Relaxed crystal structures

LiGdAg8Cd2Sn4Se8S8 (C2), relaxed in r2SCAN+rVV10:
{"group": "C2", "cell": {"a": 11.824, "b": 11.767, "c": 11.863, "beta": 90.29}, "sites": [["Gd", "2a", 0, 0.2399, 0], ["Li", "2a", 0, 0.7438, 0], ["Cd", "4c", 0.2516, 0.5006, 0.4965], ["Sn", "4c", 0.2549, 0.002, 0.0042], ["Sn", "2b", 0, 0.2552, 0.5], ["Sn", "2b", 0, 0.7548, 0.5], ["Ag", "4c", 0.9933, -0.0033, 0.2461], ["Ag", "4c", 0.9762, 0.5058, 0.2513], ["Ag", "4c", 0.238, 0.2621, 0.7523], ["Ag", "4c", 0.2271, 0.7437, 0.7517], ["Se", "4c", 0.1302, 0.3827, 0.1353], ["Se", "4c", 0.1264, 0.8776, 0.1174], ["Se", "4c", 0.3795, 0.1334, 0.6306], ["Se", "4c", 0.3791, 0.6324, 0.6292], ["S", "4c", 0.8617, 0.1167, 0.125], ["S", "4c", 0.8759, 0.625, 0.1103], ["S", "4c", 0.1219, 0.3742, 0.6156], ["S", "4c", 0.1187, 0.8727, 0.6203]]}

NaGdAg8Cd2Sn4Se8S8 (C2), relaxed in r2SCAN+rVV10:
{"group": "C2", "cell": {"a": 11.912, "b": 11.202, "c": 12.21, "beta": 92.68}, "sites": [["Na", "2a", 0, 1.0081, 0], ["Ag", "4c", -0.002, 0.6951, 0.7559], ["Ag", "4c", 0.0547, 0.2531, 0.7368], ["Ag", "4c", 0.2192, 0.9567, 0.7543], ["Ag", "4c", 0.2241, 0.0207, 0.251], ["Gd", "2a", 0, 0.3802, 0], ["Cd", "4c", 0.2482, 0.2343, 0.4982], ["Sn", "2b", 0, 0.4886, 0.5], ["Sn", "2b", 0, 0.9787, 0.5], ["Sn", "4c", 0.2148, 0.7317, -0.0004], ["Se", "4c", 0.1128, 0.3654, 0.3681], ["Se", "4c", 0.1257, 0.5702, 0.1158], ["Se", "4c", 0.1169, 0.8618, 0.3681], ["Se", "4c", 0.1222, 0.1796, 0.1212], ["S", "4c", 0.0971, 0.8477, 0.8783], ["S", "4c", 0.1238, 0.6091, 0.6182], ["S", "4c", 0.1301, 0.0966, 0.6149], ["S", "4c", 0.1804, 0.3616, 0.869]]}
